Relaxed surfaces of Cs3BiSe4 (P21/c)

Miller indices refer to the conventional cell with roughly a = 12.7 Å, b = 10.8 Å, c = 9.1 Å, beta = 95.0°. A slab's termination, or an adsorbate's site, needn't be the most stable one. Unless it was free, the lattice is the bulk crystal's, which may come from another functional.

A (111) slab (8 Bi, 24 Cs and 32 Se atoms), relaxed in r2SCAN+rVV10 with the first 21 atoms held:
64
Lattice="14.0709 0 0 -5.9828 14.5843 0 0 0 28.564" pbc="T T F"
Bi 11.638 3.57 12.533
Se 10.197 8.039 12.574
Se 8.015 11.144 12.766
Se 3.564 8.205 12.864
Cs 8.566 0.923 13.12
Bi 5.505 3.941 13.183
Cs 1.48 0.312 13.538
Se 2.295 11.684 13.714
Se 8.013 4.381 13.808
Cs -0.439 9.057 13.995
Se -2.336 12.1 14.012
Cs 2.031 5.166 14.196
Se 4.928 1.284 14.436
Se 11.968 1.286 14.439
Cs 6.871 7.734 14.368
Cs 5.609 12.121 15.037
Cs 10.823 5.886 15.46
Se 3.415 2.139 16.061
Se 10.446 2.137 16.058
Cs 9.56 10.273 16.129
Cs 0.329 12.841 16.301
Cs -2.413 10.789 8.135
Se 4.387 12.687 8.431
Se -1.998 14.113 8.372
Cs 7.952 0.773 8.599
Cs 2.704 2.501 9.586
Se -3.704 13.512 9.951
Cs 5.871 9.887 10.308
Se 10.465 2.558 10.425
Cs 1.032 6.789 10.424
Cs 6.825 14.488 10.478
Cs 8.491 5.475 10.558
Se -0.176 10.193 10.628
Se 3.593 13.029 10.639
Se 5.929 2.843 10.833
Bi 2.375 10.601 11.31
Se 4.53 6.442 11.54
Cs -0.447 13.675 11.54
Se 0.099 3.402 11.74
Se -2.125 6.546 11.954
Bi -3.518 10.953 11.975
Se 4.69 6.002 16.69
Cs 2.677 8.894 16.665
Se 8.482 13.552 16.676
Cs 6.831 3.14 16.92
Se 0.033 6.168 16.871
Cs -0.21 2.363 17.348
Bi -3.123 14.152 17.438
Se -1.115 9.781 17.495
Se 6.285 9.837 17.767
Se 8.45 6.627 17.972
Bi 4.592 14.549 18.001
Se 4.575 11.293 18.534
Bi 5.998 7.2 18.631
Se 8.081 0.266 18.787
Se -2.054 11.475 18.877
Bi -0.64 7.524 19.046
Cs 2.606 4.538 19.178
Se 2.399 0.78 19.666
Se 11.862 1.077 19.969
Cs 9.418 3.456 20.002
Cs 7.915 12.695 20.03
Se 1.677 7.956 20.095
Cs 1.329 11.545 20.276

A (101) slab (8 Bi, 24 Cs and 32 Se atoms), relaxed in r2SCAN+rVV10 with the first 30 atoms held:
64
Lattice="10.8349 0 0 0 15.7637 0 0 0 29.5951" pbc="T T F"
Se 0.003 1.988 12.019
Bi 4.831 14.207 12.257
Se 5.156 9.526 12.424
Cs 1.14 6.678 12.489
Cs 7.372 2.943 12.743
Cs 1.925 11.217 12.77
Se 8.42 6.352 12.871
Se 2.415 14.752 13.116
Cs 3.463 2.397 13.244
Cs 8.91 9.888 13.217
Cs 9.695 14.426 13.498
Se 5.679 11.579 13.563
Bi 6.004 6.897 13.729
Se 10.832 3.353 13.968
Se 6.272 15.279 14.189
Se 0.854 8.496 15.406
Se 5.415 4.658 15.627
Bi 0.586 1.114 15.866
Se 0.262 12.196 16.033
Cs 4.277 9.349 16.097
Cs 8.88 5.613 16.351
Cs 3.493 13.887 16.378
Se 7.832 9.023 16.479
Se 3.003 1.658 16.724
Cs 7.342 12.558 16.825
Cs 1.955 5.067 16.853
Cs 6.558 1.332 17.106
Se 10.573 14.249 17.171
Bi 10.248 9.567 17.338
Se 5.42 6.023 17.576
Se 0.965 2.692 8.229
Se 5.345 15.484 8.416
Bi 0.361 11.297 8.643
Cs 8.835 0.421 8.679
Cs 4.524 3.283 8.672
Se 0.205 7.133 8.803
Se 7.998 3.722 9.237
Se 2.851 11.763 9.233
Cs 3.396 8.308 9.419
Cs 6.379 12.098 9.636
Cs 2.001 15.283 9.62
Cs 7.513 7.112 9.657
Bi 10.481 4.054 9.993
Se 10.615 9.043 10.139
Se 9.904 12.775 10.382
Se 5.7 0.59 10.596
Se 4.613 5.781 11.741
Se 10.03 2.23 17.854
Se 0.282 7.42 18.999
Se 4.486 10.999 19.213
Se 5.198 14.732 19.456
Bi 5.063 3.957 19.603
Cs 2.095 0.899 19.939
Cs 7.419 8.491 19.975
Cs 0.961 11.676 19.96
Cs 8.813 15.467 20.176
Se 2.58 4.288 20.358
Se 8.268 12.011 20.362
Se 5.622 0.878 20.792
Cs 9.942 4.727 20.923
Cs 3.417 7.59 20.916
Bi 5.779 12.478 20.952
Se 10.762 8.291 21.179
Se 6.382 5.318 21.367
